Relaxed structures: amorphous B53Al35Y12 oxide

A learned potential made each cell by melting and quenching, and DFT then relaxed it at 0 K.

A cell of the glass, with its volume free (Al14B21O60Y5), relaxed in r2SCAN+rVV10:
100
Lattice="10.5767 0 0 0 10.5767 0 0 0 10.5767" pbc="T T T"
B 1.102 5.667 0.02
B 9.492 9.667 0.013
O 4.981 9.265 0.061
O 2.582 2.764 0.304
O 10.057 2.704 0.509
O 6.584 7.403 0.496
B 10.112 1.338 0.598
Al 5.361 6.132 0.615
Y 4.795 2.668 0.818
O 2.412 9.612 1.075
B 5.329 9.973 1.178
O 0.602 5.504 1.3
Al 7.627 8.599 1.288
O 0.521 0.767 1.353
O 9.352 9.161 1.474
O 4.363 0.317 1.692
Y 0.885 7.973 1.706
O 6.507 9.86 1.784
B 3.013 10.572 1.873
Y 1.103 3.412 2.003
O 4.781 6.155 2.183
O 3.213 3.88 2.62
B 0.852 0.541 2.766
O 2.318 0.705 2.804
O 5.612 2.68 2.947
O 8.64 0.817 2.965
Al 3.575 5.598 3.206
O 8.064 8.143 3.166
Al 9.184 9.731 3.245
B 9.384 1.915 3.277
O 2.184 6.664 3.257
O 0.407 9.851 3.292
O 0.207 1.783 3.421
O 8.707 3.077 3.48
O 10.12 7.047 3.512
B 8.747 7.092 3.748
Al 7.067 2.632 3.928
Al 4.197 3.18 3.93
Al 0.846 6.06 4.181
O 0.706 4.348 4.298
O 8.197 6.191 4.607
O 4.155 4.811 4.747
O 3.539 2.046 5.036
O 8.711 9.983 5.067
O 7.157 1.295 5.211
O 6.398 3.595 5.285
B 8.384 0.716 5.39
O 5.933 6.489 5.827
B 7.537 6.491 5.814
O 9.35 1.523 5.934
O 1.328 6.523 5.895
Al 0.671 3.875 5.987
Al 5.371 4.839 6.048
B 3.804 1.269 6.079
O 7.441 7.944 6.105
B 0.927 7.857 6.228
B 6.004 7.888 6.204
O 1.942 8.756 6.154
B 0.055 1.263 6.342
B 1.821 10.098 6.336
O 0.537 10.572 6.356
O 2.955 0.256 6.549
O 10.217 7.988 6.485
O 5.127 8.782 6.489
Al 8.82 8.968 6.535
Al 6.386 2.378 6.633
O 4.959 1.335 6.828
O 0.767 2.307 6.802
O 2.121 4.479 6.757
B 2.194 5.794 6.871
O 9.909 4.439 7.026
O 7.885 5.758 6.952
B 8.735 4.908 7.543
O 5.698 3.972 7.591
O 2.895 6.524 7.717
O 7.509 1.979 7.92
O 8.29 9.78 7.887
Y 4.661 10.099 8.264
O 8.365 4.409 8.797
O 6.357 8.508 8.851
O 2.755 9.087 8.945
Y 10.426 3.137 8.954
B 7.473 9.504 8.984
B 7.028 1.472 9.104
Al 6.637 3.985 9.127
Al 3 7.363 9.209
O 6.67 0.182 9.298
O 1.553 1.12 9.444
O 3.95 1.336 9.627
O 0.885 4.82 9.578
O 4.637 7.084 9.835
B 2.692 1.771 9.929
O 6.653 2.413 10.031
Al 1.667 9.989 9.996
B 5.699 8.114 10.052
O 8.248 9.058 10.138
O 0.175 9.111 10.181
O 9.353 0.54 10.387
O 5.664 4.593 10.482
O 1.88 6.836 10.464

A cell of the glass, with its volume free (Al14B21O60Y5), relaxed in r2SCAN+rVV10:
100
Lattice="10.3004 0 0 0 10.3004 0 0 0 10.3004" pbc="T T T"
Y 6.368 1.485 0.029
O 10.183 1.509 0.097
B 2.535 5.106 0.217
B 1.235 1.288 0.277
O 6.712 5.032 0.433
B 0.444 6.41 0.36
Al 6.903 8.683 0.381
O 8.381 3.022 0.737
O 9.476 5.695 0.703
O 3.426 4.388 0.923
O 1.557 5.705 0.968
O 7.934 7.527 1.145
O 0.108 7.65 1.122
O 1.85 2.032 1.296
Al 3.736 2.654 1.327
O 7.323 10.203 1.302
B 9.052 6.903 1.557
O 5.511 2.817 1.688
Al 6.095 4.44 1.962
B 0.82 8.481 2.018
B 8.636 3.151 2.177
O 2.121 8.051 2.256
O 5.808 8.315 2.488
O 9.654 2.509 2.646
O 0.226 9.52 2.583
O 7.714 3.993 2.835
Al 7.006 9.483 2.859
Al 1.134 2.476 2.955
O 5.168 5.544 2.972
O 9.211 6.616 2.974
O 3.216 2.718 3.103
Y 2.757 5.495 3.075
B 3.031 8.571 3.192
O 3.31 9.829 3.438
O 1.107 4.104 3.606
Al 5.477 7.167 3.748
B 8.306 7.294 3.747
O 8.294 8.677 3.833
O 6.414 0.334 4.023
O 3.589 7.496 3.954
Al 9.895 10.074 4.127
O 0.812 1.201 4.222
B 3.87 3.1 4.275
O 7.306 6.464 4.311
Al 7.797 4.713 4.534
O 4.969 2.371 4.702
O 1.546 6.297 4.84
B 7.258 0.841 4.943
O 8.602 0.87 4.881
O 3.543 4.254 4.884
Al 0.587 4.846 5.111
Y 4.366 0.151 5.196
O 5.641 8.228 5.335
O 9.235 4.454 5.447
B 1.382 1.42 5.457
O 0.237 9.216 5.507
O 2.682 1.519 5.625
O 6.831 3.709 5.587
B 5.849 2.711 5.793
Al 2.669 7.269 5.786
O 6.637 1.407 6.086
O 4.32 6.504 6.246
B 5.429 7.331 6.351
O 3.041 8.894 6.39
B 9.697 8.894 6.51
O 0.548 1.867 6.572
O 1.281 4.103 6.605
O 9.178 7.652 6.681
Y 8.552 2.405 6.995
O 5.08 3.009 7.023
B 1.379 2.861 7.148
Y 3.426 4.637 7.07
O 1.979 6.62 7.318
O 6.26 7.201 7.431
O 9.263 9.946 7.361
B 3.531 9.264 7.609
O 3.952 0.262 7.685
Al 7.978 7.372 7.859
O 2.319 2.684 8.104
B 5.784 3.631 8.064
B 8.405 9.979 8.443
O 5.153 4.77 8.505
O 6.937 3.176 8.563
B 1.666 6.318 8.565
O 3.792 8.377 8.642
O 7.869 5.888 8.742
O 7.994 0.909 8.804
Al 3.146 1.302 8.842
O 7.93 8.787 9.008
O 9.488 3.463 9.094
O 2.571 5.376 9.171
Al 6.141 5.962 9.307
O 0.591 6.706 9.279
B 4.864 8.557 9.481
O 1.905 0.478 9.752
O 5.491 9.688 9.867
O 4.208 1.946 10.041
Al 8.346 4.705 9.966
O 5.537 7.447 10.01
B 9.439 2.568 10.124

A cell of the glass, with its volume free (Al14B21O60Y5), relaxed in r2SCAN+rVV10:
100
Lattice="10.6724 0 0 0 10.6724 0 0 0 10.6724" pbc="T T T"
B 7.125 1.722 0.076
O 3.26 2.384 0.235
O 5.931 2.361 0.193
O 4.262 10.24 0.39
O 5.136 7.262 0.461
O 0.036 2.111 0.588
O 9.485 0.039 0.957
Al 5.396 8.842 1.059
B 10.348 1.071 1.348
O 7.776 1.758 1.297
O 6.899 9.607 1.273
B 3.663 2.228 1.495
B 3.833 10.463 1.665
O 2.459 4.919 1.75
Y 4.677 5.446 1.756
Al 6.224 2.552 2.043
Al 7.834 0.103 2.124
O 6.709 4.225 2.122
O 3.337 0.967 2.187
O 4.484 3.008 2.219
B 2.095 6.043 2.43
O 4.154 9.379 2.451
O 3.068 6.984 2.633
O 0.12 0.991 2.677
O 0.792 6.162 2.863
B 7.074 5.161 3.037
O 6.393 1.035 3.063
O 9.779 3.108 3.119
O 1.071 8.514 3.145
O 6.17 6.111 3.373
B 0.383 7.35 3.387
Al 2.867 8.638 3.544
B 10.437 2.019 3.554
O 8.357 5.075 3.562
O 8.644 10.317 3.651
Al 3.162 1.13 4.147
B 9.077 3.848 4.127
B 5.861 0.474 4.237
O 9.997 7.452 4.236
O 2.312 10.288 4.271
O 2.581 2.711 4.379
Y 0.096 9.95 4.575
O 4.741 0.914 4.782
O 8.114 3.003 4.822
O 3.911 4.716 4.8
B 7.891 9.898 4.75
O 6.534 10.059 4.776
O 0.009 1.742 4.876
Al 9.079 6.1 4.863
O 3.745 7.92 4.931
B 2.822 3.926 5.051
O 9.974 4.543 5.077
Y 5.291 6.225 5.542
O 7.653 6.696 5.631
O 8.576 9.328 5.771
Al 0.4 3.205 5.912
O 1.807 4.263 5.944
B 2.988 7.579 6.026
O 1.636 7.985 5.991
B 8.249 2.515 6.076
O 7.409 1.695 6.673
Al 7.924 7.985 6.782
O 0.583 9.878 6.831
O 9.423 2.95 6.933
O 3.578 6.91 7.009
O 1.393 1.982 7.149
B 1.169 8.655 7.097
O 7.754 4.498 7.457
O 5.535 5.257 7.554
O 6.307 7.883 7.565
O 9.276 7.407 7.722
B 6.435 4.306 7.835
O 6.61 10.177 7.804
Al 0.94 0.454 8.014
B 8.729 3.692 7.961
B 5.845 9.111 8.017
Al 6.467 1.249 8.095
B 1.921 2.875 8.102
O 6.097 3.134 8.44
O 3.146 3.266 8.441
O 1.401 8.257 8.354
O 4.644 9.064 8.724
O 4.825 1.192 8.819
O 10.133 0.792 8.944
O 0.875 3.359 8.933
Y 4.525 6.656 8.992
B 9.606 7.75 8.984
O 2.201 0.109 9.074
B 1.221 7.2 9.227
O 8.926 3.493 9.26
Al 3.85 10.542 9.317
Al 4.622 2.899 9.539
Al 10.234 2.433 9.63
O 10.608 6.99 9.648
O 9.031 8.819 9.59
O 7.584 0.998 9.678
O 2.288 6.482 9.66
Al 8.982 10.477 9.898
O 4.422 4.678 10.241
Y 2.214 4.387 10.364

A cell of the glass, with its volume free (Al14B22O60Y4), relaxed in r2SCAN+rVV10:
100
Lattice="10.3698 0 0 0 10.3698 0 0 0 10.3698" pbc="T T T"
O 7.113 4.482 0.007
O 3.584 2.144 0.612
O 8.912 3.032 0.729
Al 8.51 7.138 0.795
O 5.87 1.391 0.947
O 1.251 2.28 0.932
B 8.138 4.118 0.959
O 1.307 9.801 0.998
B 4.516 1.229 1.116
O 4.562 5.375 1.092
Y 3.27 8.708 1.232
O 8.976 5.47 1.303
B 2.485 2.332 1.475
Al 10.052 2.279 1.777
O 9.607 8.073 1.771
O 4.124 0.224 1.931
O 7.217 7.22 2.042
O 9.594 0.592 2.31
B 4.919 5.079 2.352
O 5.115 8.263 2.426
Al 0.304 9.375 2.395
O 7.628 4.227 2.487
B 5.921 7.196 2.506
B 8.483 5.294 2.63
B 8.271 0.448 2.807
O 2.753 2.565 2.798
O 7.652 9.606 2.794
O 4.822 3.823 2.959
O 5.482 6.038 3.149
O 2.012 8.86 3.167
O 7.523 1.423 3.35
B 4.025 2.719 3.303
O 10.167 3.075 3.307
Al 8.509 8.089 3.292
O 8.808 6.03 3.725
Y 5.647 10.105 3.742
O 4.682 1.827 4.085
O 9.937 8.958 4.062
Y 6.654 3.075 4.326
B 2.515 8.687 4.391
B 9.918 3.37 4.555
O 2.757 4.771 4.696
O 7.504 7.887 4.755
O 3.842 8.791 4.788
O 0.431 4.153 5.33
Al 7.877 6.246 5.321
O 8.811 3.135 5.36
B 1.702 4.484 5.516
O 6.855 4.869 5.478
O 1.762 8.248 5.546
Al 0.126 9.143 5.703
O 6.57 10.052 5.912
B 3.484 4.941 5.96
O 0.314 0.374 6.242
O 4.606 4.022 6.189
O 4.137 6.202 6.183
Al 3.446 7.817 6.244
O 9.246 5.846 6.541
Al 7.279 8.527 6.489
O 5.905 2.129 6.587
Al 5.773 5.482 6.738
O 9.311 8.196 6.728
B 4.763 2.775 6.784
O 2.25 4.656 6.8
O 6.799 6.883 6.842
Al 9.215 4.031 6.905
B 9.746 6.952 7.204
Al 6.532 0.602 7.448
O 3.79 0.06 7.491
O 3.652 2.428 7.546
Al 10.133 1.289 7.553
O 0.064 3.015 7.688
O 8.314 0.98 7.899
B 3.162 1.189 7.879
O 3.666 8.137 7.89
O 7.993 4.049 8.137
O 0.344 6.751 8.148
O 6.77 9.056 8.199
B 3.602 9.365 8.404
O 5.813 4.921 8.505
O 1.981 1.245 8.575
O 0.903 8.996 8.615
Y 1.877 3.527 8.857
B 1.006 7.719 8.923
O 5.841 1.125 8.986
B 7.073 4.431 9.004
B 8.676 0.737 9.245
B 6.771 8.021 9.158
O 10.049 0.745 9.34
O 3.27 5.502 9.26
O 8.007 7.565 9.588
O 5.623 7.452 9.705
O 3.25 9.696 9.671
Al 1.333 10.315 9.71
Al 4.93 5.834 9.813
B 2.097 5.875 9.908
O 1.803 7.26 9.99
B 6.492 1.055 10.145
O 7.811 0.604 10.264
O 1.223 4.952 10.271

A cell of the glass, with its volume free (Al14B21O60Y5), relaxed in r2SCAN+rVV10:
100
Lattice="10.6016 0 0 0 10.6016 0 0 0 10.6016" pbc="T T T"
O 9.553 1.14 0.019
O 4.367 2.115 0.068
O 1.376 1.326 0.208
Y 10.213 6.985 0.155
B 0.159 1.808 0.335
O 6.706 1.77 0.5
Al 8.448 2.464 0.549
O 1.447 5.425 0.629
O 1.715 7.772 0.745
O 10.447 3.062 0.849
Al 6.98 7.472 0.817
B 2.217 6.531 0.925
O 8.569 8.036 1.142
O 3.398 6.391 1.642
Al 0.617 4.334 1.736
Y 9.243 10.078 1.681
O 10.007 5.581 2.115
O 4.928 0.398 2.177
Al 6.565 1.201 2.229
O 8.337 2.047 2.253
O 6.243 7.185 2.405
O 5.813 4.853 2.642
O 7.326 10.268 2.749
O 2.763 1.346 2.795
B 5.514 6.156 2.906
O 0.182 0.569 2.951
B 3.906 0.736 3.046
B 3.283 6.214 2.988
B 9.2 5.72 3.23
O 6.208 2.665 3.347
O 1.293 3.586 3.252
B 5.345 3.761 3.366
O 2.097 5.784 3.528
Al 7.98 3.056 3.629
O 10.244 8.977 3.565
Y 5.656 9.121 3.631
O 8.438 4.698 3.657
O 4.417 6.488 3.705
B 0.391 10.137 3.848
Al 1.422 1.641 3.95
O 9.205 6.88 3.959
O 4.24 3.789 4.103
B 1.836 4.554 4.097
O 4.233 0.21 4.327
B 9.846 7.973 4.477
O 1.248 10.386 4.83
O 8.357 2.141 5.009
O 0.15 2.098 5.256
O 2.76 1.844 5.407
O 1.947 4.339 5.438
O 5.317 8.452 5.514
B 3.825 0.769 5.597
B 9.472 1.73 5.58
Al 3.813 3.267 5.709
O 10.01 8.139 5.79
O 4.957 1.72 6.095
O 7.238 4.274 6.269
O 9.567 5.015 6.326
B 8.195 5.258 6.372
O 3.395 10.436 6.543
Al 0.662 4.576 6.648
O 2.679 7.631 6.64
Al 4.009 8.769 6.605
O 6.948 0.437 6.65
O 9.373 0.832 6.677
B 6.14 1.517 6.795
O 7.919 6.526 6.788
Y 1.277 0.757 6.911
O 4.343 4.229 7.018
Al 9.72 6.937 7.036
B 8.202 0.242 7.224
O 0.836 6.237 7.241
B 6.805 3.793 7.489
B 1.871 7.188 7.608
O 6.524 2.498 7.69
O 0.863 3.196 7.712
O 4.814 8.688 8.139
B 3.889 4.828 8.174
O 8.374 10.033 8.27
B 2.079 3.141 8.373
Y 6.186 7.058 8.357
O 0.826 9.923 8.402
O 2.587 1.875 8.524
O 6.896 4.679 8.546
O 2.706 4.296 8.724
O 4.484 5.885 8.715
O 9.522 7.595 8.668
O 1.811 7.556 8.904
Al 9.843 9.351 8.887
O 5.588 0.482 9.457
Al 4.859 9.533 9.633
B 7.446 4.859 9.809
Al 1.677 9.025 9.875
Al 2.967 1.209 10.141
O 3.171 10.01 10.102
B 5.527 1.491 10.349
O 7.249 6.129 10.287
O 8.243 3.98 10.387
O 5.916 8.386 10.428
O 10.52 9.194 10.544

A cell of the glass, with its volume free (Al14B21O60Y5), relaxed in r2SCAN+rVV10:
100
Lattice="10.3307 0 0 0 10.3307 0 0 0 10.3307" pbc="T T T"
B 9.275 4.664 0.142
O 7.235 0.059 0.159
O 7.75 8.039 0.194
Al 2.529 6.842 0.278
B 5.892 0.403 0.443
O 9.841 1.748 0.747
O 6.124 5.231 0.695
B 7.867 9.294 0.67
B 1.138 2.025 0.765
O 3.393 3.895 0.756
O 2.807 8.439 0.945
O 5.658 1.531 1.198
B 2.168 4.293 1.176
O 1.679 0.829 1.297
O 1.768 5.619 1.28
O 1.216 3.292 1.428
O 9.053 4.594 1.469
Y 9.214 6.946 1.542
Al 0.079 10.227 1.575
O 5.525 7.581 1.699
O 8.719 9.458 1.786
Al 6.119 5.974 2.28
B 6.21 1.909 2.438
O 0.723 8.633 2.448
B 5.448 8.617 2.589
O 7.58 1.642 2.728
Al 2.596 8.786 2.663
O 6.342 9.589 2.76
Y 9.494 2.985 2.918
O 7.658 6.425 2.982
O 10.156 0.772 3.19
Al 7.896 10.275 3.188
O 5.459 2.49 3.358
O 4.295 8.681 3.351
O 5.12 5.364 3.53
O 2.587 0.013 3.593
B 0.668 7.766 3.564
O 9.894 7.079 3.804
O 1.964 7.575 4.007
O 1.095 2.842 4.1
Al 1.307 1.089 4.184
O 8.872 4.425 4.548
Al 8.454 6.317 4.624
Al 3.953 9.907 4.624
B 2.068 3.678 4.678
O 8.273 9.615 4.722
O 1.744 4.979 4.883
B 4.988 5.322 4.865
Al 4.901 2.636 4.999
O 3.252 3.099 4.967
O 5.028 0.759 5.333
Al 2.546 6.468 5.321
B 9.226 10.207 5.468
O 5.629 4.255 5.602
O 4.216 6.154 5.587
O 7.149 6.925 5.666
O 0.094 9.525 5.722
B 9.503 4.562 5.772
O 1.774 0.845 5.885
O 9.132 1.167 5.906
O 3.535 8.778 5.89
O 9.471 5.873 6.206
B 1.028 10.253 6.485
O 10.047 3.616 6.613
B 5.296 0.728 6.807
O 1.823 6.855 6.897
B 6.692 7.104 6.901
O 5.085 2.186 7.06
Al 8.864 2.352 7.119
B 3.759 9.131 7.147
O 6.65 0.393 7.168
Al 6.26 4.424 7.288
O 7.565 3.386 7.419
O 6.385 8.375 7.481
B 7.218 9.528 7.463
O 4.328 10.28 7.572
O 6.372 6.114 7.816
O 8.499 9.344 7.844
O 1.08 10.007 7.846
Y 0.319 5.375 8.034
B 2.214 7.428 8.047
B 4.517 2.728 8.166
O 3.266 8.354 8.223
O 1.996 4.084 8.532
O 5.043 3.916 8.617
O 9.317 1.457 8.696
Al 9.84 10.018 8.693
O 3.46 2.145 8.793
B 2.268 2.887 8.983
O 1.52 7.077 9.166
O 9.41 3.587 9.594
O 1.414 2.032 9.667
Y 5.684 7.654 9.717
B 9.518 2.239 9.813
Y 2.643 10.241 9.752
O 9.481 5.876 9.884
O 3.999 6.284 9.852
Al 4.675 4.706 10.241
O 0.149 9.566 10.228
O 4.919 9.932 10.266
